Relaxed point defects in CdZnSi2P4 (I-4)

Each is one defect in a periodic cell, named by the atoms that it adds and removes. Nearby atoms may have rearranged, and its site needn't be the most stable one. Unless it was free, the lattice is the bulk crystal's, which may come from another functional.

In in place of one Si atom (Cd6InP24Si11Zn6, charge -1), loosely relaxed in r2SCAN:
48
Lattice="2.7633 -8.29 -5.2562 2.7633 8.29 -5.2562 8.29 -2.7633 5.2562" pbc="T T T"
Cd 5.535 -0.006 -10.498
Zn 5.547 -2.772 -7.899
Si 8.289 -0.03 -7.88
Zn 5.491 2.768 -7.84
P 4.232 -4.331 -6.617
P 6.867 -1.27 -6.642
P 4.222 1.168 -6.602
Cd 2.776 -2.762 -5.256
Si 5.58 -0.053 -5.285
Si 5.477 -5.588 -5.218
Cd 8.297 -2.75 -5.172
P 6.863 1.188 -4.009
P 4.197 4.303 -4.037
P 6.704 -4.233 -3.875
P 4.33 -1.307 -3.894
P 4.273 -6.85 -3.811
P 12.302 -4.215 -3.83
P 9.895 -1.304 -3.849
Zn 2.724 0.01 -2.661
Si 11.024 2.766 -2.651
Zn 8.304 -5.532 -2.648
Si 5.507 -2.769 -2.637
Si 11.079 -2.772 -2.624
Zn 8.293 -0.043 -2.647
In 5.534 2.761 -2.618
P 9.651 -9.47 -1.374
P 7.001 -7.11 -1.401
P 9.608 -3.964 -1.379
P 4.052 -3.941 -1.368
P 6.959 -1.565 -1.377
P 1.415 -1.525 -1.439
P 9.561 1.578 -1.418
P 3.949 1.421 -1.247
P 7.098 4.102 -1.234
Cd 5.538 -5.529 -0.058
Cd 11.019 0.006 -0.079
Si 8.307 -8.292 -0.005
Si 8.282 -2.759 -0.014
Si 2.704 -2.718 -0.04
Si 8.342 2.808 0.02
Cd 5.527 -0.028 0.057
P 7.068 -4.074 1.341
P 9.49 -1.423 1.337
P 9.496 -6.963 1.371
P 3.948 -1.487 1.392
P 7.115 1.464 1.351
Si 8.313 0.025 2.616
Zn 5.571 -2.746 2.661

In in place of one Si atom (Cd6InP24Si11Zn6, charge +1), loosely relaxed in r2SCAN:
48
Lattice="2.7633 -8.29 -5.2562 2.7633 8.29 -5.2562 8.29 -2.7633 5.2562" pbc="T T T"
Cd 5.533 -0.001 -10.497
Zn 5.554 -2.794 -7.874
Si 8.272 -0.021 -7.867
Zn 5.478 2.768 -7.842
P 4.253 -4.338 -6.61
P 6.876 -1.285 -6.631
P 4.225 1.176 -6.602
Si 5.572 -0.061 -5.281
Si 5.469 -5.583 -5.169
Cd 2.774 -2.764 -5.248
Cd 8.306 -2.772 -5.186
P 4.18 4.306 -4.087
P 6.886 1.204 -4.04
P 6.723 -4.236 -3.872
P 4.331 -1.304 -3.893
P 9.907 -1.332 -3.866
P 4.254 -6.855 -3.8
P 12.331 -4.206 -3.807
Zn 2.733 -0.001 -2.67
Zn 8.299 -5.529 -2.637
Si 5.517 -2.762 -2.648
Si 11.087 -2.782 -2.598
Zn 8.29 -0.059 -2.638
In 5.526 2.751 -2.59
P 9.643 -9.473 -1.364
P 7.007 -7.113 -1.405
P 9.613 -3.977 -1.377
P 4.05 -3.94 -1.404
P 6.959 -1.556 -1.381
P 1.402 -1.505 -1.446
P 9.519 1.613 -1.426
P 3.915 1.434 -1.253
P 7.166 4.086 -1.279
Cd 5.539 -5.505 -0.095
Si 2.723 -2.709 -0.065
Cd 10.982 -0.028 -0.094
Si 8.303 -8.286 0
Si 8.288 -2.767 -0.014
Cd 5.531 -0.038 0.043
Si 8.352 2.804 0.1
P 7.052 -4.069 1.323
P 9.482 -1.417 1.341
P 9.491 -6.964 1.381
P 3.933 -1.47 1.386
P 7.097 1.451 1.366
Si 8.261 -5.508 2.599
Zn 5.597 -2.711 2.632
Si 8.308 0.023 2.648

In in place of one Si atom (Cd6InP24Si11Zn6, charge +3), loosely relaxed in r2SCAN:
48
Lattice="2.7633 -8.29 -5.2562 2.7633 8.29 -5.2562 8.29 -2.7633 5.2562" pbc="T T T"
Zn 5.545 -2.783 -7.897
Si 8.264 0.018 -7.874
Zn 5.466 2.785 -7.835
P 6.889 -1.297 -6.665
P 4.247 -4.313 -6.643
P 4.252 1.159 -6.608
Si 5.573 -0.072 -5.269
Si 5.446 -5.535 -5.174
Cd 2.776 -2.773 -5.244
Cd 8.29 -2.762 -5.175
Si 11.069 -0.003 -5.237
P 4.17 4.281 -4.085
P 6.912 1.175 -4.03
P 6.72 -4.228 -3.864
P 4.327 -1.32 -3.878
P 9.905 -1.347 -3.859
P 4.233 -6.838 -3.817
P 12.344 -4.193 -3.834
Zn 2.728 -0.011 -2.662
Si 11.025 2.757 -2.655
Zn 8.286 -5.51 -2.618
Si 5.514 -2.764 -2.623
Si 11.09 -2.792 -2.59
Zn 8.3 -0.076 -2.626
In 5.545 2.739 -2.58
P 9.636 -9.459 -1.397
P 7.008 -7.111 -1.384
P 4.044 -3.955 -1.387
P 9.624 -3.99 -1.37
P 6.975 -1.572 -1.36
P 1.389 -1.512 -1.447
P 9.524 1.594 -1.419
P 7.157 4.114 -1.287
P 3.891 1.408 -1.223
Cd 5.538 -5.492 -0.085
Si 2.713 -2.708 -0.058
Cd 10.985 -0.045 -0.11
Cd 11.048 -11.03 -0.01
Si 8.306 -2.785 0.003
Cd 5.568 -0.036 0.036
Si 8.355 2.817 0.088
P 7.053 -4.084 1.333
P 9.497 -1.427 1.346
P 9.5 -6.971 1.381
P 3.937 -1.455 1.365
P 7.075 1.482 1.36
Zn 5.599 -2.698 2.615
Si 8.306 0.039 2.622

In in place of one Si atom (Cd6InP24Si11Zn6, atomic moments summing to 0.6 μB), loosely relaxed in r2SCAN:
48
Lattice="2.7633 -8.29 -5.2562 2.7633 8.29 -5.2562 8.29 -2.7633 5.2562" pbc="T T T"
Cd 5.535 -0.002 -10.497
Zn 5.551 -2.777 -7.882
Si 8.282 -0.024 -7.879
Zn 5.484 2.769 -7.839
P 4.241 -4.333 -6.613
P 6.875 -1.274 -6.635
P 4.225 1.17 -6.601
Cd 2.775 -2.764 -5.253
Si 5.578 -0.057 -5.279
Si 5.47 -5.587 -5.197
Cd 8.299 -2.763 -5.177
P 4.183 4.309 -4.063
P 6.875 1.199 -4.019
P 6.711 -4.237 -3.875
P 4.33 -1.307 -3.893
P 9.902 -1.318 -3.861
P 4.261 -6.851 -3.805
P 12.319 -4.208 -3.816
Zn 2.729 0.005 -2.668
Zn 8.3 -5.532 -2.644
Si 5.513 -2.767 -2.642
Si 11.083 -2.776 -2.611
Zn 8.294 -0.052 -2.638
In 5.523 2.754 -2.602
P 9.651 -9.47 -1.369
P 7.002 -7.112 -1.404
P 9.611 -3.972 -1.379
P 4.053 -3.94 -1.384
P 6.959 -1.562 -1.376
P 1.408 -1.513 -1.444
P 9.541 1.6 -1.417
P 7.134 4.098 -1.261
P 3.933 1.423 -1.246
Cd 5.539 -5.519 -0.078
Si 2.712 -2.713 -0.058
Cd 10.999 -0.018 -0.084
Si 8.306 -8.29 -0.009
Si 8.286 -2.767 -0.016
Cd 5.53 -0.035 0.053
Si 8.345 2.812 0.065
P 7.061 -4.075 1.333
P 9.483 -1.423 1.339
P 9.492 -6.966 1.375
P 3.938 -1.483 1.388
P 7.106 1.458 1.359
Si 8.265 -5.517 2.601
Zn 5.59 -2.723 2.641
Si 8.312 0.025 2.63

In in place of one Si atom (Cd6InP24Si11Zn6, charge +2, atomic moments summing to 0.5 μB), loosely relaxed in r2SCAN:
48
Lattice="2.7633 -8.29 -5.2562 2.7633 8.29 -5.2562 8.29 -2.7633 5.2562" pbc="T T T"
Zn 5.549 -2.788 -7.886
Si 8.267 0 -7.872
Zn 5.472 2.773 -7.842
P 4.253 -4.329 -6.625
P 6.887 -1.295 -6.65
P 4.23 1.17 -6.606
Cd 2.763 -8.282 -5.253
Si 5.57 -0.068 -5.29
Si 5.46 -5.56 -5.172
Cd 2.777 -2.77 -5.245
Cd 8.297 -2.765 -5.18
P 4.178 4.293 -4.081
P 6.897 1.182 -4.044
P 6.724 -4.233 -3.869
P 4.331 -1.307 -3.889
P 9.906 -1.343 -3.864
P 4.245 -6.849 -3.812
P 12.337 -4.2 -3.82
Zn 2.732 -0.004 -2.668
Zn 8.289 -5.516 -2.619
Si 5.517 -2.763 -2.641
Si 11.088 -2.79 -2.596
Zn 8.295 -0.07 -2.638
In 5.546 2.748 -2.589
P 9.639 -9.466 -1.376
P 7.003 -7.114 -1.387
P 9.619 -3.98 -1.367
P 4.045 -3.946 -1.399
P 6.967 -1.566 -1.374
P 1.395 -1.508 -1.449
P 9.517 1.605 -1.429
P 7.164 4.098 -1.276
P 3.907 1.416 -1.234
Cd 5.539 -5.49 -0.09
Si 2.715 -2.71 -0.064
Cd 10.983 -0.031 -0.1
Si 8.305 -8.291 0.012
Si 8.297 -2.772 -0.003
Cd 5.561 -0.041 0.042
Si 8.353 2.806 0.099
P 7.049 -4.071 1.332
P 9.49 -1.418 1.346
P 9.494 -6.967 1.382
P 3.931 -1.46 1.371
P 7.084 1.468 1.373
Si 8.259 -5.518 2.598
Zn 5.593 -2.699 2.626
Si 8.307 0.029 2.639
